Relaxed structures from a DFT study of interstitial H near the interface of ZrO2/SiO2 on Si(001)

They can include metastable forms and reference structures, such as a clean host or a free molecule. Learned potentials proposed many of the starting structures, and made any amorphous part.

A periodic cell (H5O130Si122Zr33, charge -1), relaxed in r2SCAN:
290
Lattice="10.8885 0 0 0 10.8885 0 1.0815 -0.3679 38.1182" pbc="T T T"
O 2.891 2.725 0.173
O 8.352 8.106 0.235
Si 4.066 3.856 0.301
Si 9.491 9.268 0.293
Si 1.626 1.73 0.44
Si 2.033 7.039 0.398
Si 4.139 9.376 0.436
Si 7.23 6.967 0.524
Si 7.544 1.795 0.586
Si 9.222 3.574 0.627
Si 2.865 0.046 1.63
Si 0.279 8.146 1.564
Si 8.518 0.021 1.74
Si 5.712 2.783 1.67
Si 3.066 5.459 1.743
Si 8.347 5.38 1.818
Si 5.669 8.194 1.771
Si 0.14 2.761 1.881
Si 4.314 1.373 2.993
Si 9.826 6.789 3.019
Si 1.572 9.525 3.019
Si 1.603 4.153 3.097
Si 7.074 9.571 3.073
Si 9.824 1.29 3.219
Si 6.968 4.098 3.18
Si 4.381 6.798 3.152
Si 5.671 0.026 4.409
Si 2.974 2.732 4.399
Si 2.954 8.185 4.41
Si 8.448 8.162 4.392
Si 8.391 2.702 4.465
Si 0.258 5.487 4.465
Si 0.301 10.831 4.514
Si 5.689 5.462 4.556
Si 1.654 1.363 5.81
Si 7.026 1.359 5.809
Si 4.3 4.075 5.826
Si 9.779 4.085 5.799
Si 1.614 6.841 5.809
Si 7.104 6.83 5.826
Si 4.33 9.537 5.787
Si 9.783 9.492 5.819
Si 8.413 -0.007 7.138
Si 2.998 0.011 7.186
Si 0.263 2.719 7.153
Si 5.685 2.727 7.168
Si 8.44 5.445 7.188
Si 2.96 5.466 7.159
Si 0.254 8.156 7.192
Si 5.71 8.184 7.159
Si 4.362 1.373 8.55
Si 9.771 1.354 8.505
Si 1.614 4.102 8.512
Si 7.053 4.076 8.53
Si 4.347 6.802 8.518
Si 1.62 9.523 8.533
Si 7.079 9.539 8.524
Si 9.795 6.799 8.563
Si 5.748 0.019 9.886
Si 11.111 -0.022 9.867
Si 8.409 2.703 9.885
Si 3.002 2.774 9.868
Si 5.699 5.439 9.893
Si 11.152 5.426 9.904
Si 3.006 8.172 9.887
Si 8.421 8.174 9.901
Si 1.614 1.378 11.124
Si 9.754 4.073 11.236
Si 1.642 6.794 11.236
Si 7.047 6.812 11.247
Si 4.41 9.538 11.222
Si 7.083 1.348 11.307
Si 4.368 4.092 11.303
Si 9.759 9.528 11.297
Si 3.031 0.083 12.442
Si 11.124 2.653 12.505
Si 3.015 5.495 12.641
Si 8.407 5.463 12.598
Si 11.171 8.149 12.588
Si 5.739 8.183 12.649
Si 8.383 -0.04 12.726
Si 5.735 2.713 12.68
Si 1.732 9.57 13.748
Si 1.602 4.031 13.799
Si 4.345 1.311 13.979
Si 9.832 1.307 13.984
Si 7.08 4.111 14.03
Si 9.801 6.812 13.963
Si 4.314 6.915 14.053
Si 7.054 9.48 14.182
Si 10.988 5.181 15.131
Si 0.604 0.112 15.174
Si 2.692 2.488 15.158
Si 8.766 2.963 15.233
Si 5.924 5.764 15.295
Si 3.326 8.742 15.255
Si 5.142 10.381 15.277
O 1.649 1.302 15.537
Si 8.31 7.858 15.484
O 9.885 4.079 15.71
O 7.138 6.757 15.738
H 0.865 5.826 16.218
O 3.081 3.209 16.549
O 11.249 10.123 16.529
O 8.148 2.231 16.55
H 5.426 -0.081 16.677
O 5.19 5.432 16.7
O 2.541 8.579 16.706
O 8.936 8.109 16.981
Si 1.339 9.309 17.575
H 1.094 1.238 17.927
O 6.458 3.584 17.974
O 10.007 5.909 18.021
Si 7.847 2.749 18.06
Si 2.628 3.45 18.099
O 1.084 4.036 18.116
Si 5.335 4.74 18.146
Si 9.801 7.503 18.235
O 11.259 8.193 18.245
O 9.219 3.491 18.533
O 3.812 4.457 18.616
Si 10.506 4.503 18.688
O 2.013 10.191 18.734
O 7.455 1.514 18.995
O 2.874 2.161 19.013
Si 1.79 0.909 19.227
O 5.985 5.666 19.309
O 9.003 7.762 19.652
O 11.306 1.386 20.049
O 6.559 10.136 20.025
Si 7.445 0.595 20.313
O 10.711 4.759 20.263
O 9.007 0.249 20.598
O 2.627 0.561 20.806
Si 6.359 5.242 20.834
O 7.798 4.584 21.112
Si 10.277 1.052 21.181
Si 9.169 8.027 21.255
O 5.257 4.195 21.44
Zr 5.915 8.836 21.355
O 6.31 6.688 21.58
O 10.368 8.962 21.6
O 6.935 1.307 21.665
O 3.227 5.787 21.731
Zr 9.69 4.485 21.875
O 9.913 2.435 22.026
O 4.072 8.257 21.983
O 9.283 6.627 22.127
O 7.816 8.621 22.05
O 2.829 3.179 22.157
Si 3.874 4.39 22.224
O 1.482 7.66 22.282
O 10.893 0.274 22.471
Si 2.964 7.188 22.477
Zr 3.046 1.028 22.564
O 5.284 10.328 22.619
O 11.272 4.84 23.206
Zr 11.526 9.243 23.207
Zr 7.539 6.66 23.4
O 2.524 9.993 23.375
Zr 6.516 0.892 23.578
O 1.545 1.826 23.739
O 4.819 1.948 23.673
O 3.836 4.592 23.889
O 6.429 5.027 23.925
O 8.823 4.886 24.015
Zr 10.381 1.542 24.086
O 8.351 1.997 24.11
O 3.297 7.201 24.145
O 5.84 7.635 24.135
Zr 1.829 3.809 24.185
Zr 4.366 9.243 24.231
Zr 10.404 6.029 24.817
O 11.422 7.85 24.8
O 8.692 7.476 24.869
O 6.224 10.156 24.934
O 10.64 10.606 24.89
Zr 7.475 3.631 25.14
Zr 4.984 5.944 25.085
O 3.722 0.256 25.273
O 10.964 3.107 25.341
O 6.531 1.682 25.642
O 1.352 5.472 25.556
Zr 4.484 2.183 25.782
O 2.668 3.027 25.967
O 5.551 4.015 26.063
Zr 2.099 7.305 26.141
O 3.692 8.724 26.162
O 6.672 6.278 26.446
O 8.566 9.779 26.629
O 3.723 6.007 26.651
O 9.751 6.011 26.709
Zr 6.764 -0.21 26.83
Zr 8.268 7.602 26.875
Zr 10.494 10.404 26.931
O 1.272 9.127 27.043
O 1.467 0.79 27.051
O 9.914 1.467 27.143
O 7.972 3.746 27.051
Zr 3.027 10.448 27.068
Zr 0.923 2.743 27.227
O 4.705 0.908 27.506
O 6.445 8.847 27.693
Zr 6.474 4.913 28.02
O 9.957 7.978 28.133
O 1.82 6.831 28.206
O 7.264 1.125 28.315
O 10.38 3.934 28.334
Zr 8.883 2.483 28.55
O 2.241 3.744 28.456
O 4.882 3.684 28.635
Zr 3.335 5.465 28.645
O 8.005 6.189 28.688
Zr 9.947 5.887 28.873
O 5.181 6.405 29.004
Zr 11.714 8.524 29.149
O 2.813 9.616 29.053
O 10.599 10.346 29.06
Zr 5.586 1.863 29.344
Zr 5.77 8.336 29.548
O 0.842 1.892 29.569
O 7.284 3.457 29.567
O 5.399 10.496 29.854
O 3.696 1.491 30.053
O 11.007 6.981 30.297
Zr 2.322 2.958 30.372
O 9.205 1.845 30.472
O 2.828 5.114 30.545
O 7.386 8.216 30.567
Zr 3.583 10.346 30.713
Zr 10.866 0.49 30.787
O 9.542 4.633 30.94
O 4.444 8.477 31.12
O 0.955 9.38 31.077
O 5.836 2.482 31.432
Zr 7.903 3.236 31.577
O 1.938 0.88 31.82
O 1.046 3.674 31.892
Si 7.691 8.421 32.138
O 3.517 3.393 32.25
Si 10.569 4.499 32.167
O 7.068 4.946 32.272
Zr 11.154 7.897 32.338
O 9.155 7.883 32.432
O 9.856 0.072 32.503
O 2.41 7.218 32.464
O 7.421 9.966 32.52
Si 4.83 2.596 32.705
Zr 2.511 5.182 32.66
O 11.212 5.829 32.812
O 7.8 1.718 32.863
O 3.184 9.846 32.927
O 6.507 7.593 32.974
Si 8.381 0.246 33.136
O 4.249 1.127 33.111
Si 2.735 0.489 33.198
O 4.736 5.938 33.194
Zr 4.073 7.969 33.182
O 9.766 3.601 33.298
Si 6.382 5.942 33.305
O 5.443 3.308 34.047
O 11.206 8.722 34.159
O 1.92 0.789 34.529
O 2.404 5.204 34.636
O 7.201 5.831 34.718
O 8.243 0.058 34.762
Si 9.988 3.442 34.943
O 3.401 7.615 35.05
O 11.511 2.888 35.303
O 8.799 2.506 35.483
O 3.489 2.551 35.547
O 9.645 4.911 35.519
O 9.259 7.47 35.465
Si 5.118 2.801 35.573
Si 10.755 8.14 35.583
O 6.201 1.575 35.745
Si 1.961 1.961 35.653
Si 8.492 6.058 35.685
Si 2.428 6.451 35.661
Si 7.814 1.243 35.77
O 11.814 6.982 35.977
O 5.451 3.813 36.816
O 10.811 9.234 36.818
O 1.884 1.265 37.12
O 2.872 5.873 37.12
O 7.868 5.999 37.189
O 8.166 0.773 37.27
H 5.871 9.574 37.343
H 10.8 3.637 37.424
O 4.142 7.867 38.082

A periodic cell (H5O130Si122Zr33, charge +1), relaxed in r2SCAN:
290
Lattice="10.8885 0 0 0 10.8885 0 1.0815 -0.3679 38.1182" pbc="T T T"
O 2.861 2.738 0.18
O 8.323 8.123 0.242
Si 4.042 3.863 0.297
Si 9.466 9.279 0.29
Si 1.597 1.741 0.431
Si 2.008 7.05 0.396
Si 4.108 9.392 0.438
Si 7.205 6.978 0.516
Si 7.52 1.807 0.582
Si 9.192 3.589 0.625
Si 2.831 0.059 1.634
Si 0.25 8.155 1.567
Si 8.49 0.032 1.74
Si 5.683 2.789 1.671
Si 3.038 5.468 1.742
Si 8.315 5.392 1.82
Si 5.639 8.203 1.767
Si 0.109 2.771 1.876
Si 4.279 1.386 2.994
Si 9.791 6.802 3.02
Si 1.535 9.54 3.023
Si 1.57 4.164 3.092
Si 7.04 9.582 3.07
Si 9.79 1.305 3.219
Si 6.932 4.111 3.181
Si 4.348 6.812 3.151
Si 5.636 0.037 4.409
Si 2.938 2.745 4.4
Si 2.919 8.197 4.411
Si 8.411 8.175 4.394
Si 0.263 -0.043 4.522
Si 8.355 2.716 4.467
Si 0.221 5.496 4.464
Si 5.651 5.476 4.559
Si 1.616 1.382 5.817
Si 6.987 1.373 5.809
Si 4.259 4.089 5.829
Si 9.739 4.1 5.802
Si 7.065 6.844 5.831
Si 1.575 6.853 5.808
Si 9.739 9.506 5.825
Si 4.292 9.552 5.789
Si 8.364 0.007 7.147
Si 2.961 0.026 7.192
Si 0.221 2.739 7.163
Si 5.647 2.741 7.17
Si 2.914 5.479 7.165
Si 8.398 5.457 7.194
Si 0.213 8.167 7.192
Si 5.668 8.201 7.167
Si 9.724 1.37 8.506
Si 1.567 4.127 8.529
Si 7.007 4.091 8.535
Si 4.302 6.815 8.521
Si 1.576 9.538 8.53
Si 7.026 9.557 8.54
Si 4.324 1.392 8.556
Si 9.749 6.817 8.566
Si 5.699 0.044 9.919
Si 11.063 -0.015 9.867
Si 8.362 2.714 9.891
Si 2.959 2.791 9.873
Si 5.653 5.455 9.901
Si 11.095 5.455 9.928
Si 2.956 8.189 9.893
Si 8.375 8.189 9.908
Si 1.562 1.388 11.111
Si 9.697 4.083 11.245
Si 4.362 9.527 11.241
Si 7.055 1.365 11.336
Si 4.319 4.109 11.308
Si 1.603 6.829 11.26
Si 7.002 6.829 11.251
Si 9.707 9.551 11.303
Si 2.969 0.118 12.471
Si 11.081 2.662 12.499
Si 8.347 5.474 12.61
Si 11.078 8.175 12.642
Si 5.693 2.737 12.689
Si 2.964 5.511 12.656
Si 5.705 8.195 12.672
Si 8.345 -0.042 12.769
Si 1.798 9.472 13.706
Si 1.541 4.04 13.783
Si 4.319 1.323 13.985
Si 9.829 1.308 13.987
Si 7.001 4.152 14.049
Si 9.726 6.805 14
Si 4.261 6.937 14.059
Si 7.012 9.482 14.218
Si 2.661 2.515 15.122
Si 10.941 5.178 15.139
Si 8.696 2.983 15.222
Si 3.323 8.775 15.324
Si 5.124 10.42 15.316
Si 5.844 5.782 15.387
Si 8.243 7.852 15.527
O 1.697 1.28 15.592
O 9.84 4.068 15.711
O 7.056 6.775 15.832
Si 11.101 0.705 15.924
H 0.837 5.81 16.22
O 11.324 10.048 16.407
O 8.085 2.226 16.528
O 3.045 3.337 16.464
H 5.398 -0.03 16.713
O 5.087 5.416 16.773
O 2.564 8.54 16.772
O 8.918 8.127 16.998
H 10.543 1.44 17.076
Si 1.327 9.28 17.555
Si 2.558 3.397 18.014
O 6.422 3.554 17.96
O 9.992 5.911 18.001
Si 7.813 2.728 18.055
O 1.028 3.981 18.087
Si 5.276 4.668 18.195
Si 9.778 7.5 18.245
O 11.239 8.207 18.254
O 9.19 3.478 18.509
O 2.631 1.908 18.607
O 3.782 4.237 18.692
Si 10.465 4.5 18.677
O 1.948 10.282 18.65
O 7.44 1.494 18.996
O 5.913 5.604 19.345
Si 2.046 0.746 19.557
O 8.999 7.751 19.66
O 11.43 1.226 19.938
O 6.622 10.096 20.021
O 10.709 4.757 20.238
Si 7.509 0.554 20.303
O 9.101 0.246 20.485
O 2.931 0.54 20.88
Si 6.377 5.213 20.858
Si 10.365 1.013 21.117
O 7.827 4.557 21.09
Si 9.195 8.015 21.262
Zr 5.957 8.824 21.377
O 5.297 4.157 21.485
O 6.365 6.676 21.568
O 10.399 8.958 21.576
O 7.053 1.227 21.689
O 3.258 5.744 21.737
O 10.016 2.412 21.918
Zr 9.715 4.467 21.878
O 4.108 8.226 21.934
O 9.322 6.61 22.115
O 7.86 8.616 22.073
O 2.873 3.126 22.191
O 1.523 7.643 22.247
Si 3.905 4.352 22.254
O 11.014 0.272 22.407
Si 3.003 7.163 22.457
O 5.311 10.326 22.64
Zr 3.172 1.012 22.814
O 11.303 4.806 23.198
Zr 0.67 9.209 23.192
Zr 7.584 6.653 23.404
O 2.558 9.947 23.355
Zr 6.583 0.864 23.608
O 4.893 1.967 23.676
O 1.615 1.794 23.803
O 3.863 4.576 23.91
O 6.469 5.024 23.916
O 8.861 4.874 23.993
Zr 10.43 1.527 24.052
O 8.413 2 24.071
O 3.338 7.191 24.123
O 5.878 7.636 24.11
Zr 1.857 3.816 24.223
Zr 4.417 9.206 24.23
Zr 10.428 6.014 24.827
O 11.46 7.827 24.775
O 10.641 10.597 24.841
O 8.732 7.464 24.865
O 6.243 10.149 24.956
Zr 7.52 3.624 25.135
Zr 5.026 5.937 25.083
O 3.72 0.303 25.167
O 10.99 3.086 25.33
O 6.592 1.679 25.635
O 1.385 5.46 25.556
Zr 4.541 2.207 25.833
O 2.711 3.02 25.985
O 5.593 4.016 26.043
Zr 2.134 7.3 26.136
O 3.722 8.743 26.14
O 6.704 6.272 26.431
O 3.759 6.014 26.636
O 8.594 9.768 26.618
O 9.782 5.995 26.706
Zr 6.795 -0.23 26.859
Zr 8.297 7.594 26.884
Zr 10.513 10.407 26.919
O 1.476 0.784 26.999
O 8.003 3.747 27.04
O 1.291 9.122 27.006
Zr 3.035 10.458 27.031
O 9.928 1.462 27.14
Zr 0.939 2.735 27.245
O 4.722 0.873 27.464
O 6.481 8.826 27.692
Zr 6.503 4.909 28.02
O 9.983 7.963 28.127
O 1.866 6.843 28.191
O 7.278 1.123 28.317
O 10.4 3.929 28.331
O 2.26 3.747 28.451
Zr 8.903 2.48 28.553
O 4.91 3.651 28.582
Zr 3.36 5.46 28.643
O 8.028 6.191 28.679
Zr 9.967 5.879 28.891
O 5.212 6.384 28.995
O 2.82 9.653 29.007
O 10.618 10.342 29.032
Zr 0.849 8.524 29.135
Zr 5.61 1.861 29.364
O 0.867 1.882 29.529
O 7.304 3.461 29.562
Zr 5.783 8.327 29.551
O 5.412 10.496 29.833
O 3.715 1.498 30.035
O 11.043 6.979 30.284
Zr 2.331 2.957 30.372
O 9.234 1.853 30.465
O 2.859 5.11 30.533
O 7.399 8.215 30.561
Zr 3.59 10.349 30.691
Zr 10.884 0.488 30.774
O 9.556 4.652 30.924
O 4.437 8.478 31.091
O 0.978 9.386 31.054
O 5.848 2.491 31.427
Zr 7.922 3.247 31.584
O 1.949 0.895 31.797
O 1.053 3.685 31.874
Si 7.705 8.42 32.135
O 3.523 3.394 32.241
Si 10.579 4.516 32.157
O 7.072 4.95 32.264
Zr 11.17 7.909 32.338
O 9.171 7.877 32.416
O 9.871 0.066 32.481
O 2.42 7.225 32.456
O 7.438 9.965 32.513
Si 4.838 2.602 32.702
Zr 2.526 5.19 32.66
O 7.817 1.716 32.844
O 11.225 5.841 32.805
O 3.185 9.853 32.9
O 6.512 7.596 32.961
Si 8.398 0.245 33.126
O 4.259 1.129 33.095
Si 2.742 0.497 33.181
O 4.737 5.945 33.18
Zr 4.078 7.98 33.181
O 9.765 3.617 33.28
Si 6.384 5.947 33.297
O 5.445 3.316 34.041
O 11.205 8.733 34.154
O 1.921 0.799 34.507
O 2.408 5.212 34.63
O 7.198 5.835 34.71
O 8.258 0.067 34.752
Si 9.986 3.452 34.931
O 3.403 7.621 35.04
O 11.508 2.897 35.287
O 8.795 2.518 35.466
O 3.488 2.551 35.539
O 9.644 4.921 35.507
O 9.254 7.479 35.459
Si 1.956 1.968 35.637
Si 5.116 2.803 35.566
Si 10.749 8.15 35.578
O 6.202 1.579 35.731
Si 8.489 6.066 35.677
Si 2.425 6.46 35.655
Si 7.815 1.251 35.757
O 11.813 6.995 35.968
O 5.441 3.811 36.817
O 10.798 9.239 36.818
O 1.868 1.274 37.107
O 2.862 5.883 37.118
O 7.862 6.004 37.18
O 8.16 0.787 37.262
H 5.841 9.596 37.348
H 10.771 3.653 37.423
O 4.109 7.886 38.089

A periodic cell (H5O130Si122Zr33, net moment 1 μB), relaxed in r2SCAN:
290
Lattice="10.8885 0 0 0 10.8885 0 1.0815 -0.3679 38.1182" pbc="T T T"
O 2.864 2.732 0.161
O 8.325 8.115 0.223
Si 4.043 3.857 0.303
Si 9.467 9.272 0.295
Si 1.601 1.735 0.435
Si 2.008 7.045 0.404
Si 4.108 9.384 0.441
Si 7.207 6.973 0.52
Si 7.52 1.8 0.59
Si 9.192 3.58 0.628
Si 2.834 0.052 1.634
Si 0.249 8.148 1.569
Si 8.49 0.024 1.743
Si 5.683 2.783 1.673
Si 3.039 5.461 1.745
Si 8.316 5.386 1.819
Si 5.64 8.196 1.769
Si 0.112 2.764 1.877
Si 4.279 1.379 2.998
Si 9.791 6.795 3.024
Si 1.538 9.532 3.023
Si 1.57 4.158 3.097
Si 7.04 9.575 3.075
Si 9.793 1.297 3.221
Si 6.934 4.105 3.182
Si 4.35 6.804 3.156
Si 5.635 0.03 4.412
Si 2.938 2.738 4.404
Si 2.92 8.191 4.414
Si 8.411 8.168 4.398
Si 8.356 2.709 4.467
Si 0.222 5.491 4.467
Si 0.266 10.836 4.52
Si 5.653 5.467 4.562
Si 1.617 1.37 5.818
Si 6.988 1.367 5.811
Si 4.259 4.082 5.832
Si 9.739 4.093 5.804
Si 1.574 6.848 5.812
Si 7.065 6.837 5.835
Si 4.291 9.545 5.794
Si 9.743 9.499 5.826
Si 8.369 0 7.143
Si 2.961 0.018 7.198
Si 0.221 2.726 7.158
Si 5.644 2.732 7.173
Si 2.916 5.473 7.165
Si 8.399 5.451 7.197
Si 0.213 8.16 7.197
Si 5.668 8.193 7.169
Si 9.725 1.362 8.509
Si 1.566 4.112 8.519
Si 7.006 4.084 8.537
Si 4.297 6.814 8.526
Si 1.575 9.529 8.539
Si 7.034 9.552 8.534
Si 4.326 1.381 8.565
Si 9.751 6.808 8.574
Si 5.708 0.026 9.914
Si 11.061 -0.018 9.871
Si 8.36 2.707 9.891
Si 2.955 2.784 9.87
Si 11.104 5.434 9.919
Si 5.65 5.45 9.896
Si 2.955 8.18 9.901
Si 8.374 8.187 9.909
Si 1.564 1.385 11.119
Si 9.694 4.08 11.243
Si 6.991 6.83 11.249
Si 4.354 9.544 11.243
Si 7.054 1.356 11.337
Si 4.315 4.106 11.305
Si 1.59 6.809 11.256
Si 9.712 9.538 11.31
Si 2.958 0.093 12.459
Si 11.072 2.654 12.496
Si 8.343 5.479 12.598
Si 11.111 8.168 12.615
Si 5.684 2.732 12.68
Si 2.966 5.509 12.656
Si 5.684 8.188 12.67
Si 8.352 -0.044 12.771
Si 1.533 4.035 13.779
Si 1.678 9.578 13.757
Si 4.3 1.321 13.965
Si 9.811 1.329 14.007
Si 6.986 4.162 14.034
Si 9.728 6.822 13.972
Si 4.242 6.942 14.085
Si 6.998 9.481 14.208
Si 2.658 2.511 15.12
Si 10.924 5.187 15.116
Si 8.677 3.006 15.196
Si 3.261 8.79 15.274
Si 5.089 10.408 15.287
Si 5.838 5.787 15.363
Si 8.24 7.85 15.509
O 1.7 1.295 15.649
O 9.816 4.093 15.712
O 7.059 6.768 15.827
Si 11.084 0.743 15.937
H 0.816 5.816 16.204
O 8.059 2.264 16.519
O 3.062 3.347 16.459
O 11.253 10.114 16.519
H 5.365 -0.045 16.687
O 5.113 5.398 16.77
O 2.533 8.585 16.759
O 8.917 8.117 16.993
H 10.529 1.528 17.06
Si 1.312 9.304 17.569
Si 7.819 2.732 18.049
Si 2.569 3.402 17.999
O 6.421 3.546 18.039
O 9.996 5.915 18.019
O 1.037 3.982 18.091
Si 5.277 4.673 18.195
Si 9.782 7.507 18.236
O 11.241 8.211 18.277
O 9.195 3.478 18.522
O 2.645 1.915 18.61
O 3.782 4.247 18.696
Si 10.472 4.498 18.666
O 1.961 10.268 18.695
O 7.481 1.477 18.984
O 5.898 5.625 19.353
Si 2.057 0.754 19.552
O 9.001 7.755 19.664
O 11.444 1.244 19.946
O 6.639 10.096 20.025
O 10.716 4.745 20.238
Si 7.528 0.556 20.297
O 9.115 0.241 20.512
O 2.942 0.561 20.887
Si 6.372 5.215 20.853
Si 10.383 1.017 21.12
O 7.825 4.567 21.101
Si 9.196 8.013 21.26
Zr 5.965 8.819 21.361
O 5.299 4.157 21.49
O 6.358 6.672 21.581
O 10.39 8.961 21.602
O 7.059 1.233 21.682
O 3.262 5.749 21.743
O 10.023 2.41 21.934
Zr 9.72 4.469 21.864
O 4.118 8.231 21.965
O 9.327 6.609 22.12
O 7.857 8.607 22.076
O 2.867 3.135 22.201
Si 3.907 4.355 22.256
O 1.529 7.648 22.252
O 11.044 0.279 22.408
Si 3.007 7.166 22.466
O 5.33 10.319 22.635
Zr 3.168 1.017 22.81
O 11.303 4.809 23.202
Zr 0.675 9.215 23.196
Zr 7.585 6.644 23.4
O 2.566 9.951 23.362
Zr 6.587 0.866 23.595
O 4.895 1.964 23.671
O 1.62 1.8 23.816
O 3.868 4.576 23.914
O 6.47 5.016 23.924
Zr 10.435 1.533 24.047
O 8.862 4.874 24.001
O 8.416 1.999 24.075
O 3.338 7.187 24.133
O 5.883 7.626 24.128
Zr 1.859 3.821 24.223
Zr 4.428 9.202 24.222
Zr 10.429 6.017 24.824
O 11.462 7.83 24.78
O 10.641 10.601 24.84
O 8.731 7.462 24.866
O 6.251 10.15 24.951
Zr 7.525 3.623 25.138
Zr 5.03 5.934 25.089
O 3.729 0.305 25.174
O 10.991 3.088 25.334
O 6.593 1.678 25.633
O 1.386 5.463 25.559
Zr 4.543 2.205 25.827
O 2.716 3.023 25.989
O 5.597 4.014 26.053
Zr 2.138 7.303 26.136
O 3.726 8.744 26.138
O 6.707 6.271 26.44
O 3.761 6.014 26.641
O 8.598 9.768 26.619
O 9.784 5.996 26.706
Zr 6.8 -0.227 26.852
Zr 8.3 7.592 26.882
Zr 10.518 10.407 26.917
O 1.481 0.784 26.999
O 8.007 3.746 27.045
O 1.296 9.124 27.007
Zr 3.042 10.458 27.029
O 9.932 1.461 27.143
Zr 0.943 2.735 27.244
O 4.727 0.878 27.467
O 6.48 8.832 27.691
Zr 6.507 4.908 28.025
O 9.988 7.964 28.126
O 1.87 6.845 28.193
O 7.282 1.124 28.317
O 10.405 3.929 28.331
O 2.262 3.749 28.453
Zr 8.908 2.48 28.555
O 4.912 3.657 28.595
Zr 3.364 5.461 28.646
O 8.033 6.19 28.684
Zr 9.973 5.88 28.889
O 5.215 6.388 28.998
O 2.827 9.652 29.009
O 10.623 10.342 29.032
Zr 0.853 8.524 29.136
Zr 5.614 1.86 29.365
O 0.871 1.882 29.53
Zr 5.784 8.331 29.55
O 7.308 3.459 29.565
O 5.416 10.501 29.838
O 3.717 1.498 30.034
O 11.047 6.979 30.283
Zr 2.335 2.959 30.372
O 9.239 1.852 30.466
O 2.859 5.111 30.535
O 7.4 8.216 30.558
Zr 3.592 10.351 30.694
Zr 10.888 0.488 30.774
O 9.56 4.65 30.923
O 4.439 8.48 31.091
O 0.982 9.385 31.055
O 5.851 2.491 31.427
Zr 7.926 3.246 31.586
O 1.952 0.893 31.796
O 1.055 3.683 31.875
Si 7.708 8.417 32.132
O 3.527 3.393 32.24
Si 10.582 4.513 32.158
O 7.073 4.95 32.259
Zr 11.174 7.908 32.342
O 9.174 7.874 32.408
O 9.874 0.064 32.48
O 2.423 7.224 32.455
O 7.442 9.963 32.511
Si 4.841 2.601 32.703
Zr 2.529 5.188 32.664
O 7.82 1.712 32.839
O 11.229 5.839 32.803
O 3.187 9.852 32.901
O 6.516 7.595 32.958
Si 8.402 0.242 33.128
O 4.261 1.125 33.088
Si 2.744 0.496 33.182
O 4.74 5.944 33.178
Zr 4.08 7.978 33.184
O 9.766 3.615 33.277
Si 6.387 5.944 33.297
O 5.448 3.314 34.041
O 11.202 8.734 34.152
O 1.921 0.796 34.505
O 2.414 5.211 34.63
O 7.202 5.833 34.706
O 8.259 0.065 34.751
Si 9.987 3.449 34.933
O 3.405 7.618 35.037
O 11.511 2.894 35.279
O 9.255 7.475 35.448
O 3.489 2.549 35.526
O 8.794 2.514 35.457
O 9.645 4.92 35.502
Si 1.958 1.964 35.641
Si 5.118 2.801 35.571
Si 10.748 8.149 35.58
O 6.203 1.574 35.724
Si 8.49 6.064 35.681
Si 2.427 6.457 35.66
Si 7.816 1.247 35.762
O 11.812 6.99 35.953
O 5.444 3.808 36.816
O 10.802 9.235 36.817
O 1.871 1.269 37.104
O 2.861 5.881 37.118
O 7.862 6.001 37.178
O 8.164 0.785 37.261
H 5.84 9.585 37.347
H 10.762 3.634 37.419
O 4.109 7.878 38.082
